Relaxed surfaces of Ni21B20 (C2/m)

Miller indices refer to the conventional cell with roughly a = 5.9 Å, b = 5.8 Å, c = 19.6 Å, beta = 94.3°. A slab's termination, or an adsorbate's site, needn't be the most stable one. Unless it was free, the lattice is the bulk crystal's, which may come from another functional.

A (001) slab (20 B and 21 Ni atoms), relaxed in RPBE with the first 28 atoms held:
41
Lattice="4.1974 0 0 -0.1145 4.1958 0 0 0 32.4932" pbc="T T F"
B 3.119 1.049 10.025
B 0.964 3.147 10.025
Ni 1.012 1.041 10.649
Ni 3.07 3.155 10.649
Ni 3.114 1.054 12.173
Ni 0.968 3.142 12.174
B 1.018 1.047 12.78
B 3.064 3.149 12.78
B 2.098 0.001 13.767
B 4.139 2.098 13.767
Ni 0 0 14.37
Ni 2.041 2.099 14.367
Ni 2.098 0.001 15.908
Ni 4.139 2.098 15.908
B 2.042 2.098 16.507
B -0.114 4.195 16.507
B 3.12 1.048 17.497
B 0.964 3.146 17.497
Ni 1.022 1.047 18.096
Ni 3.064 3.145 18.096
Ni 3.121 1.048 19.634
Ni 0.966 3.145 19.637
B 1.022 1.047 20.237
B 3.064 3.145 20.237
B 2.102 0 21.224
B -0.057 2.094 21.224
Ni 2.038 2.101 21.83
Ni -0.108 4.19 21.831
Ni 0 0 7.093
Ni 2.099 0 8.51
Ni -0.057 2.098 8.51
B 0 0 8.997
B 2.041 2.098 9.035
Ni 2.102 0.001 23.34
Ni 4.139 2.094 23.34
B 2.042 2.097 23.986
B -0.113 4.194 23.987
B 3.121 1.048 25.003
B 0.965 3.146 25.002
Ni 1.022 1.048 25.438
Ni 3.063 3.145 25.438

A (001) slab with C added as an adsorbate (40 B, 1 C and 42 Ni atoms), relaxed in RPBE with the first 68 atoms held:
83
Lattice="4.0828 4.1958 0 -4.3119 4.1958 0 0 0 32.4932" pbc="T T F"
Ni -1.134 3.145 5.805
Ni -3.29 5.244 5.805
Ni 0.908 5.244 5.805
Ni -1.249 7.341 5.805
B -1.077 1.048 6.241
B -3.233 3.146 6.241
B 0.965 3.146 6.241
B -1.191 5.243 6.241
B -2.155 2.097 7.257
B -4.31 4.194 7.256
B -0.113 4.194 7.256
B -2.27 6.293 7.257
Ni -0.058 2.094 7.903
Ni -2.21 4.197 7.903
Ni 1.988 4.197 7.903
Ni -0.173 6.29 7.903
Ni -2.159 2.101 9.413
Ni 2.038 2.101 9.413
Ni -4.306 4.19 9.412
Ni -0.108 4.19 9.412
B -0.057 2.094 10.019
B -2.21 4.196 10.019
B 1.988 4.196 10.019
B -0.172 6.29 10.019
B -1.133 3.145 11.006
B -3.29 5.243 11.006
B 0.908 5.243 11.006
B -1.248 7.341 11.006
Ni -1.077 1.048 11.609
Ni -3.232 3.145 11.607
Ni 0.966 3.145 11.607
Ni -1.191 5.244 11.609
Ni -1.133 3.145 13.147
Ni -3.29 5.243 13.147
Ni 0.908 5.243 13.147
Ni -1.248 7.341 13.147
B -1.077 1.048 13.746
B -3.233 3.146 13.747
B 0.964 3.146 13.747
B -1.192 5.244 13.746
B -2.156 2.098 14.736
B 2.042 2.098 14.736
B -4.311 4.195 14.736
B -0.114 4.195 14.736
Ni -0.058 2.098 15.335
Ni -2.213 4.197 15.335
Ni 1.984 4.197 15.335
Ni -0.173 6.294 15.335
Ni 0 0 16.874
Ni -2.157 2.099 16.876
Ni 2.041 2.099 16.876
Ni -0.115 4.196 16.874
B -0.058 2.098 17.476
B -2.213 4.196 17.476
B 1.984 4.196 17.476
B -0.172 6.294 17.476
B 1.018 1.047 18.464
B -1.134 3.149 18.464
B 3.064 3.149 18.464
B 0.904 5.243 18.464
Ni -1.083 1.054 19.07
Ni -3.229 3.142 19.07
Ni 0.968 3.142 19.07
Ni -1.198 5.25 19.07
Ni 1.012 1.041 20.594
Ni -1.127 3.155 20.594
Ni 3.07 3.155 20.594
Ni 0.898 5.237 20.594
B -1.063 1.062 21.201
B 0.947 3.134 21.201
B -1.177 5.243 21.239
B 0.833 7.344 21.238
B -2.148 2.118 22.168
B -2.279 6.273 22.168
B -4.298 4.199 22.285
B -0.13 4.191 22.286
Ni -0.057 2.097 22.735
Ni 1.984 4.195 22.704
Ni -2.215 4.196 22.759
Ni -0.172 6.293 22.764
Ni 0.236 4.156 24.3
Ni 3.732 4.233 24.299
C 1.984 4.194 24.609

A (001) slab with C added as an adsorbate (40 B, 1 C and 42 Ni atoms), relaxed in RPBE with the first 68 atoms held:
83
Lattice="4.0828 4.1958 0 -4.3119 4.1958 0 0 0 32.4932" pbc="T T F"
Ni -1.134 3.145 5.805
Ni -3.29 5.244 5.805
Ni 0.908 5.244 5.805
Ni -1.249 7.341 5.805
B -1.077 1.048 6.241
B -3.233 3.146 6.241
B 0.965 3.146 6.241
B -1.191 5.243 6.241
B -2.155 2.097 7.257
B -4.31 4.194 7.256
B -0.113 4.194 7.256
B -2.27 6.293 7.257
Ni -0.058 2.094 7.903
Ni -2.21 4.197 7.903
Ni 1.988 4.197 7.903
Ni -0.173 6.29 7.903
Ni -2.159 2.101 9.413
Ni 2.038 2.101 9.413
Ni -4.306 4.19 9.412
Ni -0.108 4.19 9.412
B -0.057 2.094 10.019
B -2.21 4.196 10.019
B 1.988 4.196 10.019
B -0.172 6.29 10.019
B -1.133 3.145 11.006
B -3.29 5.243 11.006
B 0.908 5.243 11.006
B -1.248 7.341 11.006
Ni -1.077 1.048 11.609
Ni -3.232 3.145 11.607
Ni 0.966 3.145 11.607
Ni -1.191 5.244 11.609
Ni -1.133 3.145 13.147
Ni -3.29 5.243 13.147
Ni 0.908 5.243 13.147
Ni -1.248 7.341 13.147
B -1.077 1.048 13.746
B -3.233 3.146 13.747
B 0.964 3.146 13.747
B -1.192 5.244 13.746
B -2.156 2.098 14.736
B 2.042 2.098 14.736
B -4.311 4.195 14.736
B -0.114 4.195 14.736
Ni -0.058 2.098 15.335
Ni -2.213 4.197 15.335
Ni 1.984 4.197 15.335
Ni -0.173 6.294 15.335
Ni 0 0 16.874
Ni -2.157 2.099 16.876
Ni 2.041 2.099 16.876
Ni -0.115 4.196 16.874
B -0.058 2.098 17.476
B -2.213 4.196 17.476
B 1.984 4.196 17.476
B -0.172 6.294 17.476
B 1.018 1.047 18.464
B -1.134 3.149 18.464
B 3.064 3.149 18.464
B 0.904 5.243 18.464
Ni -1.083 1.054 19.07
Ni -3.229 3.142 19.07
Ni 0.968 3.142 19.07
Ni -1.198 5.25 19.07
Ni 1.012 1.041 20.594
Ni -1.127 3.155 20.594
Ni 3.07 3.155 20.594
Ni 0.898 5.237 20.594
B -1.048 1.043 21.121
B 0.959 3.099 21.223
B 0.821 7.329 21.201
B -1.212 5.242 21.332
B -2.124 2.139 22.153
B -0.141 4.095 22.34
B -0.225 8.338 22.266
B -2.231 6.322 22.444
Ni 1.949 4.378 22.578
Ni -0.148 1.96 22.712
Ni -2.239 4.099 22.77
Ni -0.003 6.137 22.763
C 2.103 2.827 23.854
Ni 3.656 3.833 24.18
Ni 0.464 3.668 24.279

A (001) slab (40 B and 42 Ni atoms), relaxed in RPBE with the first 68 atoms held:
82
Lattice="4.0828 4.1958 0 -4.3119 4.1958 0 0 0 32.4932" pbc="T T F"
Ni -1.134 3.145 5.805
Ni -3.29 5.244 5.805
Ni 0.908 5.244 5.805
Ni -1.249 7.341 5.805
B -1.077 1.048 6.241
B -3.233 3.146 6.241
B 0.965 3.146 6.241
B -1.191 5.243 6.241
B -2.155 2.097 7.257
B -4.31 4.194 7.256
B -0.113 4.194 7.256
B -2.27 6.293 7.257
Ni -0.058 2.094 7.903
Ni -2.21 4.197 7.903
Ni 1.988 4.197 7.903
Ni -0.173 6.29 7.903
Ni -2.159 2.101 9.413
Ni 2.038 2.101 9.413
Ni -4.306 4.19 9.412
Ni -0.108 4.19 9.412
B -0.057 2.094 10.019
B -2.21 4.196 10.019
B 1.988 4.196 10.019
B -0.172 6.29 10.019
B -1.133 3.145 11.006
B -3.29 5.243 11.006
B 0.908 5.243 11.006
B -1.248 7.341 11.006
Ni -1.077 1.048 11.609
Ni -3.232 3.145 11.607
Ni 0.966 3.145 11.607
Ni -1.191 5.244 11.609
Ni -1.133 3.145 13.147
Ni -3.29 5.243 13.147
Ni 0.908 5.243 13.147
Ni -1.248 7.341 13.147
B -1.077 1.048 13.746
B -3.233 3.146 13.747
B 0.964 3.146 13.747
B -1.192 5.244 13.746
B -2.156 2.098 14.736
B 2.042 2.098 14.736
B -4.311 4.195 14.736
B -0.114 4.195 14.736
Ni -0.058 2.098 15.335
Ni -2.213 4.197 15.335
Ni 1.984 4.197 15.335
Ni -0.173 6.294 15.335
Ni 0 0 16.874
Ni -2.157 2.099 16.876
Ni 2.041 2.099 16.876
Ni -0.115 4.196 16.874
B -0.058 2.098 17.476
B -2.213 4.196 17.476
B 1.984 4.196 17.476
B -0.172 6.294 17.476
B 1.018 1.047 18.464
B -1.134 3.149 18.464
B 3.064 3.149 18.464
B 0.904 5.243 18.464
Ni -1.083 1.054 19.07
Ni -3.229 3.142 19.07
Ni 0.968 3.142 19.07
Ni -1.198 5.25 19.07
Ni 1.012 1.041 20.594
Ni -1.127 3.155 20.594
Ni 3.07 3.155 20.594
Ni 0.898 5.237 20.594
B -1.087 1.058 21.211
B -3.225 3.138 21.212
B 0.972 3.138 21.211
B -1.202 5.254 21.212
B -0.001 0 22.236
B -2.156 2.097 22.214
B 2.041 2.099 22.214
B -0.114 4.196 22.236
Ni -0.057 2.098 22.729
Ni -2.214 4.196 22.729
Ni 1.984 4.196 22.728
Ni -0.172 6.294 22.728
Ni -0.111 4.197 24.14
Ni 4.079 4.195 24.14
